Relaxed point defects in TiSnHf2O8 (P2)

Each is one defect in a periodic cell, named by the atoms that it adds and removes. Nearby atoms may have rearranged, and its site needn't be the most stable one. Unless it was free, the lattice is the bulk crystal's, which may come from another functional.

One interstitial H atom (HHf16O64Sn8Ti8, charge -3), loosely relaxed in r2SCAN:
97
Lattice="9.6004 -5.6626 -0.0619 -9.6004 -5.6626 0.0619 0.2462 -5.6626 -10.2554" pbc="T T T"
Ti 0.248 -15.978 -10.253
Hf -2.172 -13.135 -10.226
Hf -2.106 -7.461 -10.131
O 1.512 -9.156 -9.458
O 1.481 -14.822 -9.442
O -3.493 -11.905 -9.378
O 6.143 -11.901 -9.357
O 6.308 -9.102 -9.441
O 1.305 -6.254 -9.377
O 1.341 -11.918 -9.334
O -3.283 -9.185 -9.29
O -5.677 -10.704 -8.719
O -0.848 -10.718 -8.654
O 8.719 -10.722 -8.733
O 3.69 -13.585 -8.582
O 3.958 -10.678 -8.595
O 3.673 -7.896 -8.551
O -1.115 -13.582 -8.528
O -1.068 -7.935 -8.456
Hf 7.33 -9.524 -7.76
Sn 0.17 -12.285 -7.683
Sn 4.979 -12.28 -7.723
Sn -4.614 -12.234 -7.68
Hf 2.577 -9.541 -7.721
Sn 0.193 -6.569 -7.672
Hf -6.981 -9.564 -7.64
Hf -2.187 -9.557 -7.617
O 1.481 -13.579 -6.878
O 1.454 -7.923 -6.872
O 6.287 -7.886 -6.884
O 6.028 -10.736 -6.767
O -3.654 -10.615 -6.841
O -3.282 -7.889 -6.812
O 1.204 -10.71 -6.724
O 1.208 -5.021 -6.726
O 3.831 -11.928 -6.058
O 3.754 -6.204 -6.143
O -0.979 -11.93 -6.016
O 3.647 -9.156 -5.998
O 8.48 -9.163 -6.042
O -5.952 -9.087 -5.981
O -0.939 -6.244 -5.993
O -1.136 -9.162 -5.881
Ti 4.879 -10.361 -5.189
Hf 2.496 -7.439 -5.186
Ti 0.105 -10.363 -5.125
Ti -4.667 -10.298 -5.078
Hf -7.078 -7.499 -5.101
Hf 7.297 -7.516 -5.097
Hf -2.278 -7.447 -5.093
Ti 0.075 -4.629 -5.091
O 5.962 -6.092 -4.636
O 6.222 -9.337 -4.482
O 1.287 -9.177 -4.32
O -3.419 -9.11 -4.255
O 1.405 -3.513 -4.323
O 1.211 -11.907 -4.247
O -3.662 -6.311 -4.242
O 1.174 -6.256 -4.245
O 3.802 -10.721 -3.563
O 8.659 -8.051 -3.552
O 3.798 -4.965 -3.636
O -1.032 -10.773 -3.52
O 3.457 -8.01 -3.536
O -1.015 -5.055 -3.518
O -6.047 -7.891 -3.372
O -1.232 -7.911 -3.379
H 6.606 -7.668 -3.33
Sn 0.092 -12.278 -2.563
Hf 2.445 -9.526 -2.622
Sn 4.93 -6.714 -2.618
Sn 0.049 -6.58 -2.559
Hf 2.489 -3.859 -2.581
Hf -2.366 -3.669 -2.558
Hf -2.337 -9.518 -2.543
Sn -4.73 -6.599 -2.537
O -3.411 -7.886 -1.706
O 1.368 -7.893 -1.741
O 1.408 -2.227 -1.721
O 1.08 -10.699 -1.598
O -3.665 -5.058 -1.605
O 1.124 -5.043 -1.603
O 5.945 -4.948 -1.546
O 6.111 -8.156 -1.371
O 8.518 -6.291 -0.97
O 3.536 -9.142 -0.883
O -5.86 -6.229 -0.878
O 3.56 -3.447 -0.856
O -1.233 -9.159 -0.818
O -1.025 -6.285 -0.841
O 3.706 -6.173 -0.788
O -1.173 -3.494 -0.805
Ti 4.778 -4.702 -0.076
Hf 2.392 -7.463 -0.02
Ti 0.009 -4.662 0
Ti -4.728 -4.578 -0.024
Hf 2.438 -1.773 -0.016

One interstitial H atom (HHf16O64Sn8Ti8, charge -2, atomic moments summing to 0.9 μB), loosely relaxed in r2SCAN:
97
Lattice="9.6004 -5.6626 -0.0619 -9.6004 -5.6626 0.0619 0.2462 -5.6626 -10.2554" pbc="T T T"
Ti 0.192 -15.977 -10.19
Hf -2.172 -7.556 -10.192
Hf 2.666 -7.469 -10.234
O 6.295 -9.182 -9.459
O 1.472 -14.835 -9.403
O 1.356 -11.955 -9.439
O 6.101 -11.98 -9.398
O -3.28 -9.245 -9.372
O 1.537 -9.186 -9.433
O -3.492 -11.958 -9.311
O 1.291 -6.296 -9.348
O -0.79 -10.689 -8.79
O -5.706 -10.762 -8.655
O 3.95 -10.741 -8.663
O 8.712 -10.723 -8.663
O -1.114 -13.592 -8.585
O 3.696 -13.618 -8.574
O -1.117 -7.974 -8.49
O 3.698 -7.95 -8.535
Sn 0.183 -12.267 -7.789
Sn 4.985 -12.315 -7.696
Hf 2.603 -9.572 -7.691
Hf 7.367 -9.493 -7.714
Sn 0.169 -6.634 -7.671
Sn -4.628 -12.279 -7.629
Hf -2.124 -9.685 -7.575
Hf -7.011 -9.541 -7.617
O 1.473 -13.564 -6.903
O 1.493 -7.949 -6.873
O 6.042 -10.724 -6.766
O -3.282 -7.949 -6.825
O 6.316 -7.874 -6.846
O 1.284 -10.835 -6.696
O -3.732 -10.623 -6.722
O 1.224 -5.052 -6.733
O -1.322 -11.568 -6.472
O 3.852 -11.945 -6.016
O 3.693 -9.17 -5.982
O 8.506 -9.058 -6.021
O 3.81 -6.252 -6.037
O -0.951 -6.23 -6.001
O -5.994 -9.108 -5.876
O -1.085 -9.117 -5.905
Ti 4.991 -10.286 -5.151
Hf 7.496 -7.326 -5.195
H 0.079 -12.405 -5.12
Ti 0.114 -10.482 -5.131
Ti -4.74 -10.29 -5.103
Hf -2.248 -7.491 -5.132
Hf 2.493 -7.497 -5.128
Hf -7.226 -7.338 -5.067
Ti 0.126 -4.642 -5.123
O 1.329 -9.124 -4.353
O 6.238 -9.109 -4.381
O -3.447 -9.166 -4.277
O 6.001 -6.279 -4.306
O 1.194 -6.238 -4.259
O 1.344 -3.399 -4.298
O -3.564 -6.249 -4.217
O 1.554 -11.593 -3.807
O -1.043 -10.831 -3.554
O 3.803 -5.065 -3.552
O 3.969 -10.632 -3.54
O -0.982 -5.057 -3.527
O 3.527 -7.955 -3.435
O -6.063 -7.883 -3.41
O -1.251 -7.949 -3.386
O 8.369 -7.905 -3.408
Hf 2.366 -9.686 -2.687
Hf -2.361 -9.569 -2.568
Sn 4.863 -6.656 -2.628
Sn -4.726 -6.616 -2.565
Sn 0.075 -6.638 -2.587
Hf -2.345 -3.879 -2.58
Hf 2.482 -3.836 -2.602
Sn 0.065 -12.271 -2.471
O 1.361 -7.978 -1.768
O -3.454 -7.951 -1.72
O 6.149 -7.96 -1.745
O 1.137 -5.065 -1.66
O 5.901 -5.084 -1.653
O 1.364 -2.271 -1.673
O 1.04 -10.695 -1.473
O -3.651 -5.1 -1.539
O 3.526 -9.245 -0.887
O -5.863 -6.297 -0.883
O -1.046 -6.296 -0.908
O 3.745 -6.32 -0.926
O 8.494 -6.294 -0.88
O -1.227 -3.509 -0.856
O 3.552 -3.519 -0.857
O -1.29 -9.187 -0.825
Hf 2.419 -7.555 -0.069
Ti 0.053 -4.652 -0.073
Hf -2.422 -7.47 -0.02
Ti -4.802 -4.676 0.03
Ti 4.8 -4.716 -0.036

One interstitial H atom (HHf16O64Sn8Ti8, atomic moments summing to 0.9 μB), loosely relaxed in r2SCAN:
97
Lattice="9.6004 -5.6626 -0.0619 -9.6004 -5.6626 0.0619 0.2462 -5.6626 -10.2554" pbc="T T T"
Ti 5.067 -10.3 -10.285
Hf -2.17 -7.49 -10.229
O 6.317 -9.154 -9.454
O 1.327 -11.901 -9.355
O 6.098 -11.925 -9.416
O -3.3 -9.16 -9.405
O 1.499 -9.152 -9.445
O 1.318 -6.261 -9.368
O 1.366 -14.72 -9.329
O -3.472 -11.922 -9.338
H 0.517 -14.302 -9.027
O 8.696 -10.752 -8.656
O -0.861 -10.71 -8.666
O 3.947 -10.705 -8.697
O -0.977 -13.62 -8.562
O 3.673 -13.572 -8.562
O -5.665 -10.697 -8.626
O 3.683 -7.902 -8.57
O -1.111 -7.923 -8.528
Sn -4.608 -12.273 -7.668
Sn 4.985 -12.266 -7.726
Sn 0.205 -12.213 -7.657
Hf 7.4 -9.56 -7.719
Hf -2.202 -9.524 -7.663
Hf 2.595 -9.508 -7.712
Sn 0.184 -6.602 -7.682
Hf -6.97 -9.524 -7.582
O 1.506 -7.893 -6.851
O 6.331 -7.892 -6.919
O 1.51 -13.551 -6.844
O -3.307 -7.903 -6.832
O -3.574 -10.703 -6.697
O 1.234 -10.666 -6.731
O 6.033 -10.713 -6.747
O 1.242 -5.034 -6.708
O 3.866 -6.247 -6.052
O -0.956 -11.891 -6.019
O 3.863 -11.906 -6.047
O 8.487 -9.151 -5.998
O 3.683 -9.145 -5.976
O -0.928 -6.248 -5.99
O -5.915 -9.144 -5.899
O -1.134 -9.135 -5.946
Ti 4.919 -10.314 -5.153
Hf 7.331 -7.461 -5.19
Ti -4.649 -10.327 -5.088
Ti 0.125 -10.299 -5.105
Hf -7.056 -7.453 -5.069
Hf 2.537 -7.453 -5.133
Hf -2.273 -7.449 -5.115
Ti 0.135 -4.65 -5.115
O 6.171 -9.151 -4.356
O 1.185 -11.918 -4.29
O -3.429 -9.147 -4.289
O 1.381 -9.141 -4.297
O 6.002 -6.248 -4.282
O 1.386 -3.493 -4.303
O -3.604 -6.24 -4.201
O 1.208 -6.243 -4.224
O 3.816 -10.708 -3.564
O 3.832 -5.049 -3.572
O -0.983 -10.71 -3.538
O 8.354 -7.933 -3.486
O -0.971 -5.047 -3.524
O -6.036 -7.914 -3.354
O -1.239 -7.907 -3.404
O 3.566 -7.907 -3.419
Sn 0.082 -12.308 -2.611
Hf -2.33 -9.522 -2.551
Hf 2.456 -9.531 -2.56
Sn 0.067 -6.614 -2.558
Sn 4.879 -6.607 -2.603
Hf -2.34 -3.868 -2.562
Hf 2.475 -3.882 -2.572
Sn -4.735 -6.605 -2.528
O 6.16 -7.923 -1.764
O 1.145 -10.773 -1.667
O -3.426 -7.897 -1.695
O 1.373 -7.912 -1.705
O 1.378 -2.279 -1.736
O 1.119 -5.061 -1.581
O -3.707 -5.03 -1.565
O 5.904 -5.04 -1.631
O 8.507 -6.335 -1.014
O -1.06 -6.259 -0.882
O 3.738 -6.221 -0.938
O -1.285 -9.16 -0.839
O 3.511 -9.152 -0.797
O -5.856 -6.245 -0.846
O -1.254 -3.514 -0.825
O 3.566 -3.488 -0.847
Ti -0.093 -10.489 -0.098
Hf -2.385 -7.48 0.012
Hf 2.432 -7.399 -0.027
Ti -4.801 -4.655 0.03
Ti 0.002 -4.65 -0.002
Hf 2.398 -1.795 -0.029

One interstitial H atom (HHf40O160Sn20Ti20, charge +1), loosely relaxed in r2SCAN:
241
Lattice="-14.5237 0 5.2206 -9.4773 11.3252 -5.0658 -9.4773 -11.3252 -5.0658" pbc="T T T"
O -17.905 -0.598 -9.259
O -20.087 0.577 -8.563
Hf -16.617 -3.87 -7.586
Sn -19.016 -0.957 -7.562
Sn -14.223 -0.947 -7.593
Sn -23.82 -0.951 -7.531
Hf -21.417 1.768 -7.531
Hf -16.572 1.797 -7.509
O -12.91 -2.247 -6.76
O -12.917 3.411 -6.763
O -22.506 -2.251 -6.701
O -17.705 -2.249 -6.732
O -17.699 3.429 -6.723
O -17.974 -5.045 -6.599
O -13.171 -5.047 -6.628
O -22.774 0.612 -6.563
O -17.985 0.624 -6.61
O -13.182 0.618 -6.623
O -13.181 6.273 -6.628
O -27.588 0.628 -6.526
O -15.334 -6.256 -5.92
O -15.522 -3.493 -5.854
O -24.951 -0.584 -5.861
O -20.152 -0.582 -5.899
O -15.356 -0.577 -5.927
O -20.147 5.085 -5.876
O -15.348 5.074 -5.929
O -20.322 -3.489 -5.817
O -25.125 2.17 -5.788
O -20.32 2.171 -5.82
O -15.52 2.177 -5.827
Ti -9.475 -4.654 -5.065
Ti -9.478 1.012 -5.064
Hf -11.877 3.87 -5.051
Ti -9.479 6.667 -5.065
Hf -16.668 -7.459 -5.018
Hf -11.876 -7.475 -5.049
Ti -14.275 -4.651 -5.041
Ti -19.073 -4.649 -5.006
Hf -26.284 -1.785 -4.951
Hf -21.481 -1.789 -4.986
Hf -16.675 -1.795 -5.016
Hf -11.874 -1.796 -5.048
Ti -23.886 1.01 -4.964
Ti -19.077 1.012 -4.997
Ti -14.26 1 -5.013
Hf -21.477 3.87 -4.985
Hf -16.681 3.889 -4.998
Ti -19.078 6.692 -4.98
Ti -14.287 6.66 -5.036
Hf -11.924 9.472 -5.033
Ti -28.685 1.015 -4.935
O -8.231 7.828 -4.252
O -13.005 -9.163 -4.205
O -8.404 -9.104 -4.173
O -8.405 -6.253 -4.159
O -22.629 -3.493 -4.156
O -17.823 -3.494 -4.191
O -13.026 -3.499 -4.22
O -8.23 -3.497 -4.247
O -8.409 -0.589 -4.177
O -22.629 2.172 -4.166
O -17.826 2.171 -4.189
O -13.025 2.165 -4.212
O -8.227 2.167 -4.248
O -8.412 5.071 -4.176
O -17.83 7.844 -4.176
O -13.03 7.82 -4.211
O -13.186 -6.264 -4.142
O -17.999 -6.249 -4.122
O -27.434 -3.488 -4.126
O -22.815 -0.587 -4.082
O -18.013 -0.589 -4.122
O -13.215 -0.594 -4.147
O -27.439 2.171 -4.125
O -22.81 5.071 -4.085
O -18.014 5.085 -4.103
O -13.215 5.068 -4.144
O -13.217 10.722 -4.145
O -27.625 -0.58 -4.048
H -9.237 -8.632 -3.859
O -10.582 -5.047 -3.466
O -10.58 0.617 -3.472
O -10.583 6.273 -3.472
O -10.699 -7.968 -3.376
O -15.37 -5.051 -3.447
O -24.981 -5.046 -3.372
O -20.175 -5.046 -3.415
O -24.987 0.616 -3.38
O -20.182 0.616 -3.414
O -15.38 0.613 -3.437
O -20.181 6.282 -3.403
O -15.388 6.273 -3.443
O -20.451 -7.912 -3.258
O -15.641 -7.917 -3.301
O -20.448 -2.251 -3.275
O -15.643 -2.251 -3.305
O -10.845 -2.248 -3.334
O -29.808 0.623 -3.344
O -20.446 3.414 -3.276
O -15.646 3.414 -3.298
O -10.848 3.414 -3.335
O -15.647 9.074 -3.302
O -10.843 9.062 -3.337
O -30.053 -2.244 -3.213
O -25.252 -2.245 -3.241
O -30.07 3.409 -3.222
O -25.253 3.411 -3.244
Hf -16.737 -9.534 -2.454
Sn -19.124 -6.608 -2.455
Sn -14.331 -6.614 -2.476
Sn -9.526 -6.554 -2.461
Hf -16.731 -3.873 -2.461
Hf -11.943 -3.864 -2.487
Hf -7.129 -3.857 -2.516
Sn -14.339 -0.95 -2.464
Sn -9.535 -0.944 -2.501
Hf -16.739 1.794 -2.453
Hf -11.928 1.798 -2.477
Hf -7.137 1.794 -2.516
Sn -14.337 4.715 -2.464
Sn -9.537 4.711 -2.499
Hf -11.932 7.446 -2.47
Sn -23.942 -6.615 -2.407
Hf -26.344 -3.864 -2.397
Hf -21.538 -3.871 -2.427
Sn -19.14 -0.951 -2.444
Sn -23.94 -0.949 -2.406
Hf -26.343 1.796 -2.391
Hf -21.545 1.794 -2.426
Sn -28.746 4.711 -2.385
Sn -23.94 4.71 -2.411
Sn -19.143 4.715 -2.431
Hf -21.544 7.451 -2.424
Hf -16.737 7.459 -2.445
O -12.983 -7.901 -1.673
O -3.44 -2.261 -1.706
O -8.223 -2.241 -1.665
O -8.224 3.414 -1.665
O -3.418 3.414 -1.696
O -22.639 -7.915 -1.553
O -17.834 -7.915 -1.604
O -22.633 -2.255 -1.574
O -17.831 -2.254 -1.613
O -13.028 -2.25 -1.637
O -3.69 0.615 -1.561
O -22.631 3.411 -1.576
O -17.831 3.414 -1.605
O -13.029 3.414 -1.627
O -22.64 9.068 -1.579
O -17.833 9.082 -1.6
O -18.09 -5.048 -1.47
O -13.295 -5.047 -1.501
O -8.487 -5.02 -1.507
O -18.098 0.612 -1.472
O -13.301 0.623 -1.503
O -8.494 0.62 -1.525
O -18.097 6.28 -1.463
O -13.3 6.279 -1.492
O -22.889 -5.057 -1.427
O -22.899 0.615 -1.438
O -22.901 6.275 -1.438
O -5.862 -0.585 -0.856
O -15.459 -6.26 -0.802
O -20.259 -6.23 -0.787
O -10.847 -3.492 -0.752
O -6.045 -3.493 -0.778
O -20.268 -0.591 -0.768
O -15.469 -0.587 -0.794
O -10.662 -0.585 -0.826
O -6.038 2.166 -0.783
O -20.271 5.074 -0.76
O -15.468 5.079 -0.793
O -10.667 5.076 -0.826
O -20.276 10.741 -0.763
O -25.262 -9.21 -0.665
O -25.06 -6.274 -0.724
O -25.25 -3.503 -0.66
O -20.449 -3.492 -0.695
O -15.649 -3.497 -0.727
O -25.069 -0.592 -0.732
O -25.255 2.166 -0.66
O -20.452 2.166 -0.697
O -15.65 2.17 -0.72
O -10.847 2.172 -0.743
O -25.07 5.068 -0.737
O -25.259 7.814 -0.666
O -20.455 7.833 -0.691
O -15.65 7.837 -0.715
O -20.503 -9.154 -0.646
Ti -4.794 1.011 0.035
Ti -24.124 -10.511 0.055
Hf -16.798 -7.451 0.106
Hf -21.572 -7.398 0.117
Ti -14.4 -4.653 0.089
Ti -19.194 -4.641 0.119
Hf -21.603 -1.792 0.137
Hf -16.809 -1.792 0.097
Hf -11.983 -1.8 0.07
Hf -7.199 -1.784 0.05
Ti -19.209 1.007 0.116
Ti -14.397 1.018 0.087
Ti -9.597 1.013 0.068
Hf -21.603 3.868 0.141
Hf -16.802 3.877 0.105
Hf -11.997 3.873 0.084
Ti -19.202 6.675 0.126
Ti -14.404 6.676 0.1
Hf -21.598 9.522 0.134
O -17.954 -3.492 0.936
O -13.154 -3.494 0.911
O -17.959 2.172 0.928
O -13.154 2.17 0.922
O -8.348 2.171 0.882
O -18.139 -6.253 1.009
O -18.129 -0.586 1.014
O -13.321 -0.59 0.954
O -8.53 -0.583 0.961
O -18.132 5.077 1.016
O -13.332 5.073 0.991
O -5.899 0.616 1.624
O -20.31 -5.052 1.706
O -15.507 -5.055 1.678
O -20.303 0.617 1.713
O -15.498 0.604 1.688
O -10.705 0.623 1.664
O -20.303 6.281 1.718
O -15.778 -2.269 1.807
O -10.972 -2.25 1.796
O -15.772 3.408 1.821
O -20.568 -2.25 1.851
O -20.567 3.413 1.853
Sn -14.448 -0.986 2.596
Sn -9.666 -0.945 2.63
Hf -16.877 1.791 2.64
Hf -16.866 -3.884 2.668
Sn -19.261 -0.945 2.686
Hf -12.066 1.798 2.653
Sn -19.26 4.714 2.688
O -13.431 0.585 3.615
O -15.607 -0.652 4.296

One interstitial H atom (HHf40O160Sn20Ti20, charge -1), relaxed in r2SCAN:
241
Lattice="-14.5237 0 5.2206 -9.4773 11.3252 -5.0658 -9.4773 -11.3252 -5.0658" pbc="T T T"
O -17.896 -0.582 -9.212
O -20.076 0.626 -8.489
Hf -16.617 -3.869 -7.583
Hf -16.617 1.803 -7.584
Sn -14.233 4.723 -7.605
Sn -23.811 -0.938 -7.533
Sn -19.025 -0.941 -7.546
Hf -21.418 1.826 -7.527
O -12.903 -2.245 -6.773
O -12.905 3.431 -6.772
O -17.712 -2.252 -6.73
O -22.503 -2.237 -6.693
O -13.155 0.624 -6.68
O -17.706 3.418 -6.709
O -17.974 -5.039 -6.586
O -13.174 -5.035 -6.623
O -22.774 0.633 -6.56
O -17.962 0.617 -6.574
O -13.174 6.289 -6.634
O -27.553 0.614 -6.53
O -15.336 -0.583 -5.956
O -15.344 -6.235 -5.927
O -15.528 -3.484 -5.852
O -24.942 -0.575 -5.863
O -20.133 -0.593 -5.868
O -15.501 2.195 -5.886
O -15.35 5.061 -5.914
O -20.326 -3.489 -5.808
O -25.121 2.193 -5.789
O -20.318 2.188 -5.802
Ti -9.479 -4.663 -5.058
Hf -11.863 -1.806 -5.06
Ti -14.243 1.046 -5.091
Ti -9.481 1.019 -5.062
Hf -11.868 3.877 -5.055
Ti -9.512 -10.282 -5.015
Hf -16.672 -7.437 -5.011
Hf -11.888 -7.446 -5.044
Ti -19.079 -4.65 -4.992
Ti -14.28 -4.634 -5.024
Hf -26.28 -1.783 -4.969
Hf -21.473 -1.783 -4.975
Hf -16.677 -1.767 -5.036
Ti -28.705 1.03 -4.977
Ti -23.877 1.029 -4.972
Ti -19.053 1.029 -4.969
Hf -16.669 3.836 -4.973
Hf -21.467 3.895 -4.978
Ti -19.099 6.711 -5.004
Ti -14.275 6.662 -5.041
Hf -11.891 9.518 -5.04
O -13.031 -9.152 -4.206
O -8.254 -9.133 -4.219
O -8.406 -6.264 -4.186
O -22.629 -3.482 -4.153
O -17.833 -3.483 -4.172
O -13.021 -3.489 -4.213
O -8.231 -3.498 -4.249
O -13.182 -0.578 -4.187
O -8.423 -0.586 -4.17
O -22.635 2.193 -4.155
O -12.998 2.178 -4.232
O -8.236 2.18 -4.248
O -8.413 5.089 -4.17
O -17.825 7.838 -4.185
O -13.032 7.823 -4.209
O -8.228 7.841 -4.247
O -18.026 -6.255 -4.111
O -22.814 -6.227 -4.083
O -13.222 -6.242 -4.139
O -27.429 -3.488 -4.135
O -27.622 -0.593 -4.079
O -22.814 -0.576 -4.082
O -17.998 -0.587 -4.08
O -17.792 2.133 -4.148
O -27.439 2.188 -4.144
O -22.797 5.127 -4.088
O -18.009 5.07 -4.12
O -13.208 5.07 -4.149
O -13.214 10.735 -4.147
O -15.326 0.66 -3.566
O -10.582 -5.034 -3.464
O -10.579 0.628 -3.463
O -10.582 6.289 -3.474
O -24.98 -5.041 -3.378
O -20.189 -5.044 -3.406
O -15.392 -5.018 -3.431
O -29.794 0.617 -3.372
O -24.982 0.632 -3.385
O -20.204 0.612 -3.416
O -20.176 6.291 -3.404
O -15.381 6.271 -3.445
O -20.479 -7.93 -3.278
O -15.641 -7.888 -3.293
O -10.85 -7.893 -3.328
O -20.446 -2.248 -3.26
O -15.637 -2.245 -3.34
O -10.838 -2.238 -3.332
O -25.244 3.448 -3.26
O -20.443 3.422 -3.269
O -15.63 3.378 -3.274
O -10.837 3.414 -3.34
O -15.636 9.078 -3.303
O -10.851 9.08 -3.326
O -30.045 -2.252 -3.214
O -25.252 -2.237 -3.25
O -30.051 3.418 -3.238
Hf -16.733 -9.523 -2.452
Sn -14.346 -6.576 -2.459
Sn -9.523 -6.601 -2.495
Hf -7.138 -3.862 -2.517
Hf -11.923 -3.832 -2.457
Sn -14.349 -0.916 -2.545
Sn -9.546 -0.935 -2.479
Hf -11.934 1.808 -2.481
Hf -7.138 1.812 -2.517
Sn -14.341 4.709 -2.47
Sn -9.543 4.725 -2.495
Hf -16.73 7.457 -2.46
Hf -11.937 7.459 -2.476
Sn -23.939 -6.616 -2.409
Sn -19.169 -6.625 -2.442
Hf -26.342 -3.866 -2.402
Hf -21.547 -3.868 -2.418
Hf -16.755 -3.825 -2.435
Sn -28.731 -0.942 -2.401
Sn -23.943 -0.938 -2.411
Sn -19.15 -0.942 -2.414
Hf -16.652 1.676 -2.355
Hf -26.338 1.826 -2.42
Hf -21.543 1.803 -2.426
Sn -23.934 4.748 -2.419
Sn -19.111 4.701 -2.437
Hf -21.524 7.495 -2.438
O -13.044 -2.205 -1.661
O -8.226 -2.238 -1.666
O -3.442 -2.24 -1.7
O -13.021 3.412 -1.655
O -8.227 3.428 -1.662
O -3.443 3.418 -1.691
O -22.649 -7.948 -1.607
O -17.835 -7.903 -1.611
O -13.034 -7.877 -1.62
O -22.642 -2.247 -1.576
O -17.802 -2.202 -1.567
O -3.697 0.628 -1.571
O -22.637 3.437 -1.585
O -17.8 3.398 -1.602
O -17.83 9.078 -1.618
O -18.102 -5.033 -1.476
O -13.307 -5.004 -1.49
O -8.512 -5.017 -1.535
O -13.265 0.545 -1.471
O -8.486 0.623 -1.538
O -18.246 0.713 -1.491
O -18.09 6.282 -1.472
O -13.298 6.283 -1.501
O -22.638 9.078 -1.54
O -22.897 -5.055 -1.434
O -22.904 0.629 -1.439
O -22.887 6.304 -1.445
O -15.854 -0.214 -1.246
O -5.852 -0.587 -0.867
O -20.27 -6.256 -0.76
O -15.482 -6.197 -0.79
O -10.674 -6.223 -0.83
O -6.046 -3.498 -0.784
O -20.297 -0.584 -0.75
O -10.678 -0.587 -0.794
O -10.84 2.172 -0.762
O -6.042 2.18 -0.785
O -20.253 5.072 -0.768
O -15.466 5.101 -0.798
O -10.675 5.08 -0.827
O -20.28 10.737 -0.8
O -20.488 -9.193 -0.733
O -25.071 -6.255 -0.73
O -25.246 -3.503 -0.668
O -20.453 -3.487 -0.694
O -15.615 -3.389 -0.724
O -10.874 -3.447 -0.722
O -25.063 -0.59 -0.732
O -25.247 2.173 -0.674
O -20.492 2.194 -0.68
O -15.613 2.227 -0.667
O -25.057 5.081 -0.738
O -25.259 7.833 -0.664
O -20.445 7.842 -0.704
O -15.648 7.844 -0.725
O -25.28 -9.147 -0.647
Hf -7.18 -1.79 0.039
Ti -4.796 1.017 0.028
Hf -21.61 -7.489 0.091
Hf -16.812 -7.429 0.098
Ti -19.175 -4.612 0.126
Ti -14.4 -4.601 0.095
Hf -21.619 -1.791 0.146
Hf -12.123 -1.654 0.11
Hf -16.648 -1.635 0.076
H -14.458 -1.003 0.104
Ti -14.412 0.891 0.09
Ti -19.229 1.042 0.121
Ti -9.569 1.042 0.065
Hf -21.608 3.889 0.132
Hf -16.783 3.873 0.095
Hf -12.021 3.868 0.09
Ti -24.001 6.689 0.148
Ti -19.198 6.675 0.116
Ti -14.4 6.682 0.093
Hf -21.601 9.557 0.156
O -17.928 -3.447 0.909
O -13.183 -3.393 0.914
O -8.503 -0.583 0.937
O -17.964 2.178 0.948
O -13.193 2.216 0.854
O -8.311 2.193 0.869
O -18.127 -6.223 1.017
O -18.114 -0.583 0.978
O -18.128 5.084 1.016
O -12.966 -0.246 1.401
O -5.897 0.628 1.625
O -20.289 -5.018 1.722
O -15.494 -5.005 1.678
O -20.313 0.622 1.724
O -15.543 0.552 1.663
O -10.564 0.703 1.673
O -20.306 6.287 1.709
O -10.987 -2.211 1.758
O -15.784 3.417 1.841
O -20.574 -2.238 1.853
O -15.763 -2.208 1.86
O -20.575 3.43 1.85
Hf -12.151 1.676 2.537
Hf -16.881 -3.833 2.642
Sn -9.648 -0.942 2.602
Sn -19.25 -0.935 2.661
Sn -14.452 -0.92 2.726
Hf -16.871 1.813 2.668
Sn -19.26 4.728 2.684
O -13.474 0.655 3.741
O -15.615 -0.58 4.373
